Relaxed structures from a DFT study of SiH2(NHtBu)2 adsorbed on bare CoSi2(111), ending in a Si-Co-Si trilayer

They can include metastable forms and reference structures, such as a clean host or a free molecule. Learned potentials proposed many of the starting structures, and made any amorphous part.

A slab (C8Co27H22N2Si55), relaxed in vdW-DF2 with the first 27 atoms held:
114
Lattice="11.6053 0 0 -5.8027 10.0505 0 0 0 32.9856" pbc="T T F"
Si 0 0 5.154
Si 3.869 0 5.154
Si 7.737 0 5.154
Si -1.934 3.35 5.154
Si 1.934 3.35 5.154
Si 5.802 3.35 5.154
Si -3.869 6.7 5.154
Si 0 6.7 5.154
Si 3.869 6.7 5.154
Co 0 2.234 5.944
Co 3.869 2.234 5.944
Co 7.737 2.234 5.944
Co -1.934 5.584 5.944
Co 1.934 5.584 5.944
Co 5.802 5.584 5.944
Co -3.869 8.934 5.944
Co 0 8.934 5.944
Co 3.869 8.934 5.944
Si 1.934 1.116 6.733
Si 5.802 1.116 6.733
Si 9.671 1.116 6.733
Si 0 4.466 6.733
Si 3.869 4.466 6.733
Si 7.737 4.466 6.733
Si -1.934 7.817 6.733
Si 1.934 7.817 6.733
Si 5.802 7.817 6.733
Si 0.005 2.23 8.28
Si 3.873 2.229 8.28
Si 7.742 2.233 8.281
Si -1.93 5.577 8.28
Si 1.938 5.576 8.284
Si 5.809 5.577 8.282
Si -3.864 8.933 8.281
Si 0.001 8.931 8.285
Si 3.875 8.931 8.285
Co 1.939 1.117 9.122
Co 5.808 1.116 9.123
Co 9.675 1.117 9.123
Co 0.003 4.461 9.126
Co 3.874 4.459 9.124
Co 7.742 4.463 9.131
Co -1.934 7.811 9.123
Co 1.937 7.813 9.122
Co 5.81 7.812 9.123
Si -1.93 3.347 9.977
Si 1.938 3.348 9.971
Si 5.808 3.347 9.975
Si -3.865 6.695 9.975
Si 0.002 6.696 9.961
Si 3.873 6.695 9.955
Si -5.798 10.048 9.956
Si -1.93 10.047 9.958
Si 1.938 10.048 9.96
Si 1.947 1.112 11.497
Si 5.814 1.115 11.501
Si 9.68 1.115 11.498
Si 0.006 4.457 11.501
Si 3.882 4.455 11.499
Si 7.747 4.459 11.508
Si -1.93 7.807 11.5
Si 1.942 7.809 11.5
Si 5.816 7.807 11.499
Co -1.927 3.343 12.337
Co 1.942 3.345 12.33
Co 5.812 3.344 12.335
Co -3.862 6.692 12.336
Co 0.004 6.694 12.317
Co 3.877 6.69 12.307
Co -5.794 10.047 12.307
Co -1.922 10.043 12.311
Co 1.942 10.047 12.317
Si 1.937 5.584 13.045
Si -3.869 8.932 13.044
Si 0.011 8.928 13.048
Si 3.871 8.923 13.023
Si 0.006 2.232 13.053
Si 3.871 2.23 13.056
Si 7.74 2.227 13.068
Si -1.928 5.581 13.066
Si 5.801 5.582 13.064
H 5.228 0.801 15.672
H 10.559 0.769 15.727
H 1.948 6.732 15.79
H 5.29 8.303 15.81
H -2.412 9.056 15.804
H 2.67 9.753 15.824
H -0.439 7.66 15.92
N 0.104 8.317 16.47
C 5.388 0.696 16.748
N 2.8 9.19 16.66
C 10.447 0.755 16.815
Si 1.741 7.818 16.789
C 5.156 8.326 16.895
C -2.232 8.988 16.88
H 6.432 0.932 16.965
H 9.748 1.546 17.1
H 4.808 7.339 17.214
H -2.499 7.98 17.213
C -0.755 9.304 17.209
H -0.183 0.981 17.253
H 4.754 1.425 17.263
C 4.136 9.428 17.298
H 6.131 8.506 17.357
H -2.897 9.7 17.377
H 1.99 7.241 18.132
C -0.529 9.186 18.738
C 3.982 9.455 18.839
H 0.508 9.41 19.001
H 9.067 0.174 19.134
H -0.762 8.177 19.087
H 3.634 8.495 19.223
H 4.943 9.678 19.31
H -1.168 9.895 19.271

A slab (C8Co27H22N2Si55), relaxed in rev-vdW-DF2 with the first 27 atoms held:
114
Lattice="11.3464 0 0 -5.6732 9.8263 0 0 0 32.2496" pbc="T T F"
Si 0 0 5.039
Si 3.782 0 5.039
Si 7.564 0 5.039
Si -1.891 3.275 5.039
Si 1.891 3.275 5.039
Si 5.673 3.275 5.039
Si -3.782 6.551 5.039
Si 0 6.551 5.039
Si 3.782 6.551 5.039
Co 0 2.184 5.811
Co 3.782 2.184 5.811
Co 7.565 2.184 5.811
Co -1.891 5.459 5.811
Co 1.891 5.459 5.811
Co 5.673 5.459 5.811
Co -3.782 8.735 5.811
Co 0 8.735 5.811
Co 3.782 8.735 5.811
Si 1.891 1.091 6.583
Si 5.673 1.091 6.583
Si 9.455 1.091 6.583
Si 0 4.367 6.583
Si 3.782 4.367 6.583
Si 7.564 4.367 6.583
Si -1.891 7.642 6.583
Si 1.891 7.642 6.583
Si 5.673 7.642 6.583
Si 0.021 2.201 8.098
Si 3.771 2.19 8.095
Si 7.575 2.187 8.101
Si 1.886 5.445 8.098
Si -1.883 5.455 8.091
Si 5.678 5.454 8.102
Si -3.776 8.733 8.105
Si -0.008 8.726 8.107
Si 3.779 8.727 8.108
Co 1.899 1.095 8.916
Co 5.665 1.091 8.904
Co 9.481 1.101 8.91
Co 0.001 4.373 8.938
Co 3.781 4.365 8.914
Co 7.577 4.36 8.908
Co -1.88 7.632 8.924
Co 1.877 7.626 8.937
Co 5.669 7.642 8.91
Si 7.569 0.006 9.61
Si -1.881 3.275 9.739
Si 1.896 3.272 9.743
Si 5.673 3.28 9.702
Si 3.786 6.544 9.726
Si 7.564 6.549 9.704
Si -5.654 9.824 9.723
Si -1.888 9.82 9.714
Si -0.006 6.546 9.769
Si 1.927 1.082 11.229
Si 5.664 1.102 11.218
Si 9.501 1.104 11.217
Si 0.01 4.367 11.242
Si 3.796 4.356 11.222
Si 7.553 4.362 11.194
Si 5.681 7.634 11.221
Si -1.882 7.659 11.229
Si 1.85 7.607 11.265
Co 1.908 9.821 11.886
Co 5.682 3.279 12.026
Co 7.567 6.539 12.012
Co 3.777 6.551 12.041
Co -5.648 9.823 12.044
Co -1.85 9.813 12.048
Co -1.872 3.256 12.123
Co 1.89 3.278 12.07
Co -0.039 6.528 12.207
Si 7.549 2.161 12.582
Si -1.958 5.45 12.631
Si 0.047 2.144 12.718
Si 3.788 2.187 12.74
Si 1.93 5.449 12.698
Si 5.672 5.466 12.727
Si -3.768 8.723 12.717
Si 3.805 8.736 12.66
Si 0.052 8.787 12.795
H -1.939 4.009 13.549
Si -0.358 6.65 14.473
H 1.511 8.176 14.56
N 0.494 8.342 14.676
H 6.144 1.309 14.797
H 0.889 4.758 15.028
H -1.686 7.068 15.003
H 4.001 0.028 15.336
H 7.733 0.641 15.273
N 0.185 5.354 15.474
C 6.685 0.769 15.588
H -1.601 3.296 15.712
H 0.064 2.711 15.944
C 0.348 9.254 15.891
C -1.128 9.481 16.217
C -0.751 3.288 16.41
H 6.673 1.4 16.491
H -1.625 8.567 16.566
C -0.29 4.72 16.729
H -2.321 5.522 16.652
H 2.149 8.449 16.825
H 4.473 0.41 17.013
C 1.079 8.578 17.055
H -1.056 2.764 17.33
H 1.725 4.101 17.279
C -1.461 5.494 17.337
H 0.656 7.591 17.273
H -1.186 6.529 17.587
C 0.882 4.654 17.723
H 1.238 5.659 17.988
H 0.997 9.2 17.958
H -1.778 4.999 18.266
H 0.582 4.135 18.647

A slab (C8Co27H22N2Si55), relaxed in vdW-DF2 with the first 27 atoms held:
114
Lattice="11.6053 0 0 -5.8027 10.0505 0 0 0 32.9856" pbc="T T F"
Si 0 0 5.154
Si 3.869 0 5.154
Si 7.737 0 5.154
Si -1.934 3.35 5.154
Si 1.934 3.35 5.154
Si 5.802 3.35 5.154
Si -3.869 6.7 5.154
Si 0 6.7 5.154
Si 3.869 6.7 5.154
Co 0 2.234 5.944
Co 3.869 2.234 5.944
Co 7.737 2.234 5.944
Co -1.934 5.584 5.944
Co 1.934 5.584 5.944
Co 5.802 5.584 5.944
Co -3.869 8.934 5.944
Co 0 8.934 5.944
Co 3.869 8.934 5.944
Si 1.934 1.116 6.733
Si 5.802 1.116 6.733
Si 9.671 1.116 6.733
Si 0 4.466 6.733
Si 3.869 4.466 6.733
Si 7.737 4.466 6.733
Si -1.934 7.817 6.733
Si 1.934 7.817 6.733
Si 5.802 7.817 6.733
Si 3.86 2.237 8.271
Si 7.75 2.231 8.279
Si 0.021 2.258 8.282
Si -1.928 5.584 8.266
Si 1.931 5.57 8.276
Si 5.813 5.576 8.283
Si -3.856 8.931 8.286
Si -0.003 8.934 8.285
Si 3.856 8.925 8.292
Co 1.943 1.118 9.122
Co 5.796 1.118 9.104
Co 9.696 1.123 9.114
Co 3.871 4.462 9.117
Co 7.756 4.455 9.118
Co -1.915 7.807 9.132
Co 5.8 7.817 9.114
Co -0.003 4.486 9.161
Co 1.912 7.798 9.153
Si 7.74 0.007 9.867
Si 5.803 3.354 9.934
Si -3.868 6.698 9.934
Si -1.92 3.341 9.987
Si 1.94 3.347 9.971
Si -0.005 6.704 10.046
Si 3.874 6.693 9.951
Si -5.786 10.049 9.958
Si -1.927 10.048 9.953
Si 1.975 1.107 11.497
Si 5.806 1.143 11.469
Si 9.709 1.128 11.485
Si 0.003 4.493 11.527
Si 3.889 4.453 11.482
Si 7.736 4.454 11.46
Si -1.924 7.846 11.487
Si 5.814 7.804 11.489
Si 1.882 7.777 11.55
Co 1.945 10.04 12.2
Co 1.928 3.361 12.337
Co 5.818 3.361 12.303
Co -3.853 6.686 12.285
Co 3.864 6.699 12.307
Co -5.777 10.043 12.32
Co -1.876 10.042 12.335
Co -1.91 3.318 12.42
Co -0.054 6.703 12.587
Si 7.715 2.2 12.922
Si 0.059 2.178 13.032
Si 3.87 2.246 13.048
Si -2.004 5.569 12.95
Si 1.977 5.577 13.006
Si 5.801 5.6 13.04
Si -3.855 8.927 13.028
Si 3.894 8.934 12.989
Si 0.056 9.01 13.157
H -2.001 4.175 13.851
Si -0.373 6.853 14.905
H 1.452 8.452 15.069
N 0.435 8.587 15.13
H 6.167 1.354 15.258
H -1.71 7.2 15.428
H 1.032 5.097 15.568
H 3.998 0.027 15.734
H 7.73 0.725 15.812
N 0.248 5.615 15.956
C 6.673 0.833 16.071
H -1.459 3.442 16.08
H 0.214 2.934 16.347
C 0.217 9.518 16.357
C -1.289 9.713 16.625
C -0.637 3.45 16.8
H -1.774 8.793 16.948
H 6.606 1.463 16.963
H -2.332 5.607 17.072
C -0.257 4.905 17.183
H 4.392 0.406 17.416
H 1.987 8.74 17.384
C 0.916 8.866 17.571
H -0.945 2.885 17.686
H 1.771 4.384 17.808
C -1.497 5.607 17.776
H 0.495 7.89 17.801
H -1.286 6.64 18.058
C 0.887 4.873 18.229
H 0.799 9.507 18.449
H 1.171 5.882 18.53
H -1.814 5.074 18.675
H 0.584 4.316 19.12
